Relaxed structures: Fm-3m Au(100) on P-62m SrAs(10-10)

12 cells of Au(100) on 2 of SrAs(10-10), with [010] along [1-210]; the film is strained by +1.2% and +0.5% in the plane and −1.5% along its normal. The learned potential PET-MAD placed the film on the substrate, for up to three pairs of terminations. DFT then relaxed up to 6 Å on each side of the interface, with the rest of the substrate held and the rest of the film rigid, and the same atoms of each slab alone.

The interface (As48Au72Sr48), relaxed in r2SCAN+rVV10:
168
Lattice="0 8.2628 0 -12.4844 0 0 0 0 51.84" pbc="T T F"
Sr -9.363 2.33 6.567
Sr -3.121 2.33 6.567
As -11.238 0.028 6.659
As -7.496 0.028 6.654
As -4.996 0.028 6.659
As -1.254 0.028 6.654
Sr -6.241 5.605 6.795
Sr 0.001 5.605 6.795
As -10.617 4.143 8.853
As -8.106 4.144 8.85
As -4.375 4.143 8.853
As -1.864 4.144 8.85
Sr -9.364 7.087 8.947
Sr -3.122 7.087 8.947
Sr -6.246 1.588 9.007
Sr -0.003 1.588 9.007
Sr -6.242 5.413 11.159
Sr 0 5.413 11.159
As -11.208 0 11.324
As -7.519 0 11.324
As -4.966 0 11.324
As -1.277 0 11.324
Sr -9.363 2.665 11.48
Sr -3.121 2.665 11.48
Sr -9.363 6.796 13.554
Sr -3.121 6.796 13.554
As -11.208 4.131 13.71
As -7.519 4.131 13.71
As -4.966 4.131 13.71
As -1.277 4.131 13.71
Sr -6.242 1.282 13.874
Sr 0 1.282 13.874
As -10.609 0 16.095
As -8.118 0 16.095
As -4.367 0 16.095
As -1.875 0 16.095
Sr -9.363 2.934 16.095
Sr -3.121 2.934 16.095
Sr -6.242 5.699 16.095
Sr 0 5.699 16.095
Sr -6.242 1.282 18.315
Sr 0 1.282 18.315
As -11.208 4.131 18.48
As -7.519 4.131 18.48
As -4.966 4.131 18.48
As -1.277 4.131 18.48
Sr -9.363 6.796 18.636
Sr -3.121 6.796 18.636
Sr -9.363 2.665 20.71
Sr -3.121 2.665 20.71
As -11.208 0 20.865
As -7.519 0 20.865
As -4.966 0 20.865
As -1.277 0 20.865
Sr -6.242 5.413 21.03
Sr 0 5.413 21.03
Sr -6.242 1.568 23.251
Sr 0 1.568 23.251
As -10.609 4.131 23.251
As -8.118 4.131 23.251
As -4.367 4.131 23.251
As -1.875 4.131 23.251
Sr -9.363 7.065 23.251
Sr -3.121 7.065 23.251
Sr -6.242 5.413 25.471
Sr 0 5.413 25.471
As -11.208 0 25.636
As -7.519 0 25.636
As -4.966 0 25.636
As -1.277 0 25.636
Sr -9.363 2.665 25.791
Sr -3.121 2.665 25.791
Sr -9.363 6.796 27.866
Sr -3.121 6.796 27.866
As -11.208 4.131 28.021
As -7.519 4.131 28.021
As -4.966 4.131 28.021
As -1.277 4.131 28.021
Sr -6.242 1.282 28.186
Sr 0 1.282 28.186
As -8.118 0.019 30.329
As -4.366 0.019 30.329
Sr -6.242 5.751 30.328
Sr -9.37 2.895 30.428
Sr -3.115 2.895 30.427
As -10.622 8.248 30.391
As -1.863 8.249 30.391
Sr 0 5.674 30.466
Sr -6.243 1.208 32.599
As -7.484 4.096 32.687
As -5.001 4.097 32.688
Sr 0 1.052 32.779
Sr -9.227 6.744 32.801
Sr -3.258 6.744 32.8
As -11.193 4.011 32.891
As -1.294 4.01 32.891
Au -0.003 6.004 33.959
Au -10.323 2.944 35.029
Au -2.17 2.947 35.029
Au -8.07 4.944 35.043
Au -4.42 4.948 35.044
Au -6.246 7.21 34.961
Au -8.346 0.856 35.071
Au -4.144 0.855 35.072
Au -6.244 2.746 35.227
Au -10.629 7.474 35.293
Au -1.863 7.469 35.296
Au -0.006 1.208 35.709
Au -10.335 5.138 36.94
Au -2.155 5.136 36.946
Au -8.328 7.075 37.067
Au -4.164 7.075 37.069
Au -6.246 0.899 37.241
Au -8.299 3.096 37.197
Au -4.192 3.096 37.197
Au -0.002 3.413 37.224
Au -6.246 5.135 37.24
Au -10.265 1.116 37.311
Au -2.228 1.114 37.312
Au -0.002 7.031 37.333
Au -8.288 0.992 39.238
Au -4.205 0.993 39.239
Au -0.004 1.045 39.177
Au -10.399 3.14 39.214
Au -6.246 3.073 39.223
Au -2.092 3.14 39.214
Au -8.346 5.159 39.22
Au -4.147 5.159 39.221
Au -10.367 7.217 39.178
Au -6.247 7.187 39.205
Au -2.124 7.217 39.179
Au -0.004 5.167 39.298
Au -10.408 1.025 41.236
Au -6.247 1.025 41.236
Au -2.085 1.025 41.236
Au -8.327 3.091 41.236
Au -4.166 3.091 41.236
Au -0.004 3.091 41.236
Au -10.408 5.156 41.236
Au -6.247 5.156 41.236
Au -2.085 5.156 41.236
Au -8.327 7.222 41.236
Au -4.166 7.222 41.236
Au -0.004 7.222 41.236
Au -8.332 1.018 43.271
Au -4.17 1.018 43.271
Au -0.009 1.018 43.271
Au -10.413 3.084 43.271
Au -6.251 3.084 43.271
Au -2.09 3.084 43.271
Au -8.332 5.15 43.271
Au -4.17 5.15 43.271
Au -0.009 5.15 43.271
Au -10.413 7.215 43.271
Au -6.251 7.215 43.271
Au -2.09 7.215 43.271
Au -10.412 1.018 45.273
Au -6.25 1.018 45.273
Au -2.089 1.018 45.273
Au -8.331 3.084 45.273
Au -4.17 3.084 45.273
Au -0.008 3.084 45.273
Au -10.412 5.15 45.273
Au -6.25 5.15 45.273
Au -2.089 5.15 45.273
Au -8.331 7.216 45.273
Au -4.17 7.216 45.273
Au -0.008 7.216 45.273

The strained slab of Fm-3m Au(100) alone (Au72), relaxed in r2SCAN+rVV10:
72
Lattice="0 8.2628 0 -12.4844 0 0 0 0 24" pbc="T T F"
Au -12.483 1.014 6.968
Au -8.323 1.017 6.968
Au -4.163 1.015 6.968
Au -10.403 3.081 6.968
Au -6.243 3.081 6.968
Au -2.079 3.08 6.968
Au -8.324 5.147 6.968
Au -4.162 5.146 6.968
Au 0.001 5.145 6.968
Au -10.403 7.21 6.968
Au -6.243 7.213 6.968
Au -2.08 7.211 6.968
Au -10.403 1.014 8.966
Au -6.244 1.015 8.967
Au -2.081 1.014 8.965
Au -8.324 3.081 8.967
Au -4.162 3.081 8.965
Au 0 3.079 8.967
Au -10.405 5.146 8.967
Au -6.244 5.147 8.965
Au -2.081 5.146 8.966
Au -8.323 7.212 8.966
Au -4.162 7.212 8.966
Au 0 7.211 8.966
Au -8.324 1.014 10.977
Au -4.163 1.015 10.976
Au -0.002 1.014 10.977
Au -10.405 3.08 10.978
Au -6.243 3.081 10.977
Au -2.082 3.08 10.976
Au -8.324 5.146 10.977
Au -4.162 5.146 10.976
Au -0.002 5.146 10.977
Au -10.405 7.212 10.977
Au -6.243 7.212 10.977
Au -2.082 7.212 10.976
Au -10.406 1.014 13.011
Au -6.244 1.014 13.011
Au -2.083 1.014 13.011
Au -8.325 3.08 13.011
Au -4.164 3.08 13.011
Au -0.002 3.08 13.011
Au -10.406 5.145 13.011
Au -6.244 5.145 13.011
Au -2.083 5.145 13.011
Au -8.325 7.211 13.011
Au -4.164 7.211 13.011
Au -0.002 7.211 13.011
Au -8.33 1.007 15.046
Au -4.168 1.007 15.046
Au -0.007 1.007 15.046
Au -10.41 3.073 15.046
Au -6.249 3.073 15.046
Au -2.087 3.073 15.046
Au -8.33 5.139 15.046
Au -4.168 5.139 15.046
Au -0.007 5.139 15.046
Au -10.41 7.205 15.046
Au -6.249 7.205 15.046
Au -2.087 7.205 15.046
Au -10.409 1.008 17.049
Au -6.248 1.008 17.049
Au -2.087 1.008 17.049
Au -8.329 3.073 17.049
Au -4.167 3.073 17.049
Au -0.006 3.073 17.049
Au -10.409 5.139 17.049
Au -6.248 5.139 17.049
Au -2.087 5.139 17.049
Au -8.329 7.205 17.049
Au -4.167 7.205 17.049
Au -0.006 7.205 17.049
